Relaxed structures: I4/mmm Y2BiO2(001) on Fm-3m Cu(100)

4 cells of Y2BiO2(001) on 9 of Cu(100), with [100] along [011]; the film is strained by −1.8% and −1.8% in the plane and +1.3% along its normal. The learned potential PET-MAD placed the film on the substrate, for up to three pairs of terminations. DFT then relaxed up to 6 Å on each side of the interface, with the rest of the substrate held and the rest of the film rigid, and the same atoms of each slab alone.

The interface (8 Bi, 63 Cu, 16 O and 16 Y atoms), relaxed in r2SCAN+rVV10:
103
Lattice="7.5718 0 0 0 7.5718 0 0 0 38.4" pbc="T T F"
Cu 0 2.523 6.942
Cu 2.524 2.523 6.942
Cu 5.048 2.523 6.942
Cu 0 5.047 6.942
Cu 2.524 5.047 6.942
Cu 5.048 5.047 6.942
Cu 0 7.57 6.942
Cu 2.524 7.57 6.942
Cu 5.048 7.57 6.942
Cu 1.261 1.261 8.66
Cu 3.785 1.261 8.66
Cu 6.309 1.261 8.66
Cu 1.261 3.784 8.66
Cu 3.785 3.784 8.66
Cu 6.309 3.784 8.66
Cu 1.261 6.308 8.66
Cu 3.785 6.308 8.66
Cu 6.309 6.308 8.66
Cu 0.001 0.001 10.437
Cu 2.525 0.001 10.437
Cu 5.048 0.001 10.437
Cu 0.001 2.525 10.437
Cu 2.525 2.525 10.437
Cu 5.048 2.525 10.437
Cu 0.001 5.049 10.437
Cu 2.525 5.049 10.437
Cu 5.048 5.049 10.437
Cu 1.262 1.262 12.191
Cu 3.786 1.262 12.191
Cu 6.31 1.262 12.191
Cu 1.262 3.786 12.191
Cu 3.786 3.786 12.191
Cu 6.31 3.786 12.191
Cu 1.262 6.31 12.191
Cu 3.786 6.31 12.191
Cu 6.31 6.31 12.191
Cu 0 2.524 13.954
Cu 2.536 2.523 13.961
Cu 5.036 2.523 13.961
Cu 0 5.061 13.962
Cu 2.536 5.059 13.968
Cu 5.036 5.059 13.968
Cu 0 7.56 13.961
Cu 2.535 7.56 13.969
Cu 5.036 7.56 13.969
Cu 1.28 1.244 15.683
Cu 6.292 1.245 15.683
Cu 1.28 3.804 15.683
Cu 6.291 3.805 15.683
Cu 3.786 1.245 15.752
Cu 3.786 3.797 15.751
Cu 1.276 6.311 15.752
Cu 3.786 6.307 15.805
Cu 6.296 6.311 15.752
Cu 0 2.528 17.314
Cu -0.001 0.045 17.447
Cu 2.483 2.521 17.445
Cu 5.089 2.522 17.446
Cu 0 5.011 17.444
Cu 2.5 0.02 17.554
Cu 5.071 0.021 17.554
Cu 2.5 5.021 17.553
Cu 5.072 5.022 17.553
Y -0.001 2.517 20.034
Y 3.785 2.517 20.034
Y 3.785 6.303 20.031
Y 7.571 6.303 20.034
O 3.785 0.625 21.137
O 7.571 0.625 21.13
O 1.891 2.517 21.13
O 5.68 2.517 21.13
O -0.001 4.409 21.13
O 3.785 4.409 21.136
O 1.891 6.303 21.136
O 5.679 6.303 21.136
Y 1.892 0.624 22.284
Y 5.678 0.624 22.284
Y 1.892 4.41 22.284
Y 5.678 4.41 22.284
Bi 3.785 2.517 24.523
Bi 7.571 2.517 24.523
Bi 3.785 6.303 24.523
Bi 7.571 6.303 24.523
Y 1.882 0.624 26.765
Y 5.668 0.624 26.765
Y 1.882 4.41 26.765
Y 5.668 4.41 26.765
O 3.777 0.623 27.872
O 7.563 0.623 27.872
O 1.885 2.517 27.872
O 5.671 2.517 27.872
O 3.777 4.409 27.872
O 7.563 4.409 27.872
O 1.885 6.303 27.872
O 5.671 6.303 27.872
Y 3.775 2.516 29.031
Y 7.561 2.516 29.031
Y 3.775 6.302 29.031
Y 7.561 6.302 29.031
Bi 1.888 0.62 31.488
Bi 5.674 0.62 31.488
Bi 1.888 4.406 31.488
Bi 5.674 4.406 31.488

The strained slab of I4/mmm Y2BiO2(001) alone (8 Bi, 16 O and 16 Y atoms), relaxed in r2SCAN+rVV10:
40
Lattice="7.5718 0 0 0 7.5718 0 0 0 25.6" pbc="T T F"
Y 0.003 2.515 7.136
Y 3.787 2.515 7.136
Y 0.003 6.301 7.136
Y 3.788 6.301 7.136
O 0.002 0.622 8.164
O 3.788 0.622 8.164
O 1.895 2.515 8.164
O 5.681 2.515 8.162
O 0.002 4.407 8.164
O 3.788 4.408 8.164
O 1.895 6.301 8.164
O 5.681 6.301 8.162
Y 1.895 0.622 9.4
Y 5.681 0.622 9.399
Y 1.895 4.408 9.4
Y 5.681 4.408 9.398
Bi 0.003 2.513 11.493
Bi 3.789 2.513 11.493
Bi 0.003 6.299 11.493
Bi 3.789 6.299 11.493
Y 1.887 0.621 13.736
Y 5.673 0.621 13.736
Y 1.887 4.407 13.736
Y 5.673 4.407 13.736
O 3.781 0.62 14.842
O 7.567 0.62 14.842
O 1.889 2.514 14.842
O 5.675 2.514 14.842
O 3.781 4.406 14.842
O 7.567 4.406 14.842
O 1.889 6.3 14.842
O 5.675 6.3 14.842
Y 3.78 2.513 16.002
Y 7.565 2.513 16.002
Y 3.78 6.299 16.002
Y 7.565 6.299 16.002
Bi 1.892 0.617 18.459
Bi 5.678 0.617 18.459
Bi 1.892 4.403 18.459
Bi 5.678 4.403 18.459

The interface (8 Bi, 63 Cu, 16 O and 16 Y atoms), relaxed in r2SCAN+rVV10:
103
Lattice="7.5718 0 0 0 7.5718 0 0 0 38.4" pbc="T T F"
Cu 0 2.523 7.276
Cu 2.524 2.523 7.276
Cu 5.048 2.523 7.276
Cu 0 5.047 7.276
Cu 2.524 5.047 7.276
Cu 5.048 5.047 7.276
Cu 0 7.57 7.276
Cu 2.524 7.57 7.276
Cu 5.048 7.57 7.276
Cu 1.261 1.261 8.994
Cu 3.785 1.261 8.994
Cu 6.309 1.261 8.994
Cu 1.261 3.784 8.994
Cu 3.785 3.784 8.994
Cu 6.309 3.784 8.994
Cu 1.261 6.308 8.994
Cu 3.785 6.308 8.994
Cu 6.309 6.308 8.994
Cu 0.001 0.001 10.772
Cu 2.525 0.001 10.772
Cu 5.048 0.001 10.772
Cu 0.001 2.525 10.772
Cu 2.525 2.525 10.772
Cu 5.048 2.525 10.772
Cu 0.001 5.049 10.772
Cu 2.525 5.049 10.772
Cu 5.048 5.049 10.772
Cu 1.262 1.262 12.525
Cu 3.786 1.262 12.525
Cu 6.31 1.262 12.525
Cu 1.262 3.786 12.525
Cu 3.786 3.786 12.525
Cu 6.31 3.786 12.525
Cu 1.262 6.31 12.525
Cu 3.786 6.31 12.525
Cu 6.31 6.31 12.525
Cu 0.002 0.002 14.315
Cu 2.524 0.002 14.295
Cu 5.046 0.001 14.315
Cu 0.002 2.524 14.294
Cu 2.524 2.524 14.283
Cu 5.046 2.523 14.294
Cu 0.002 5.046 14.314
Cu 2.524 5.046 14.294
Cu 5.046 5.045 14.314
Cu 6.309 6.307 16.041
Cu 1.284 1.285 16.084
Cu 3.763 1.283 16.083
Cu 6.309 1.299 16.075
Cu 6.309 3.747 16.076
Cu 1.284 3.765 16.083
Cu 3.765 3.764 16.084
Cu 1.3 6.309 16.076
Cu 3.747 6.308 16.076
Cu 5.068 5.066 17.763
Cu 7.552 5.068 17.761
Cu 5.068 7.548 17.757
Cu 7.55 7.55 17.757
Cu 2.523 0.012 17.906
Cu 0.009 2.522 17.904
Cu 2.524 2.528 17.943
Cu 5.039 2.519 17.904
Cu 2.523 5.042 17.906
Bi 0.778 0.775 20.098
Bi 4.262 0.771 20.098
Bi 0.777 4.24 20.096
Bi 4.253 4.235 20.094
Y 6.302 2.503 22.417
Y 2.516 6.289 22.415
Y 6.302 6.289 22.375
Y 2.516 2.503 22.461
O 2.516 0.595 23.54
O 6.302 0.598 23.48
O 0.609 2.503 23.542
O 4.423 2.503 23.542
O 2.516 4.41 23.54
O 6.302 4.407 23.48
O 0.612 6.288 23.478
O 4.42 6.288 23.479
Y 0.613 0.599 24.676
Y 4.419 0.599 24.676
Y 0.613 4.406 24.676
Y 4.419 4.406 24.676
Bi 2.516 2.502 26.818
Bi 6.302 2.502 26.818
Bi 2.516 6.288 26.818
Bi 6.302 6.288 26.818
Y 0.619 0.613 28.918
Y 4.404 0.613 28.918
Y 0.619 4.399 28.918
Y 4.404 4.399 28.918
O 2.514 0.612 30.154
O 6.3 0.612 30.154
O 0.62 2.506 30.156
O 4.406 2.506 30.156
O 2.514 4.398 30.154
O 6.3 4.398 30.154
O 0.62 6.291 30.156
O 4.406 6.291 30.156
Y 2.513 2.506 31.174
Y 6.299 2.506 31.174
Y 2.513 6.291 31.174
Y 6.299 6.291 31.174

The strained slab of I4/mmm Y2BiO2(001) alone (8 Bi, 16 O and 16 Y atoms), relaxed in r2SCAN+rVV10:
40
Lattice="7.5718 0 0 0 7.5718 0 0 0 25.6" pbc="T T F"
Bi 4.697 0.339 7.068
Bi 0.345 0.868 7.075
Bi 0.344 4.125 7.069
Bi 4.695 4.654 7.075
Y 2.494 2.5 9.619
Y 2.544 6.286 9.619
Y 6.312 2.5 9.681
Y 6.298 6.286 9.681
O 2.519 0.607 10.733
O 2.519 4.393 10.733
O 6.305 0.607 10.821
O 0.641 2.5 10.798
O 4.388 2.5 10.756
O 6.305 4.393 10.821
O 0.651 6.286 10.756
O 4.397 6.286 10.798
Y 0.643 0.598 11.906
Y 4.396 0.616 11.906
Y 0.643 4.402 11.907
Y 4.396 4.384 11.906
Bi 2.519 2.499 14.112
Bi 6.305 2.499 14.112
Bi 2.519 6.285 14.112
Bi 6.305 6.285 14.112
Y 0.622 0.609 16.212
Y 4.408 0.609 16.212
Y 0.622 4.395 16.212
Y 4.408 4.395 16.212
O 2.518 0.609 17.448
O 6.304 0.609 17.448
O 2.518 4.394 17.448
O 6.304 4.394 17.448
O 0.624 2.502 17.45
O 4.41 2.502 17.45
O 0.624 6.288 17.45
O 4.41 6.288 17.45
Y 2.517 2.502 18.468
Y 6.303 2.502 18.468
Y 2.517 6.288 18.468
Y 6.303 6.288 18.468
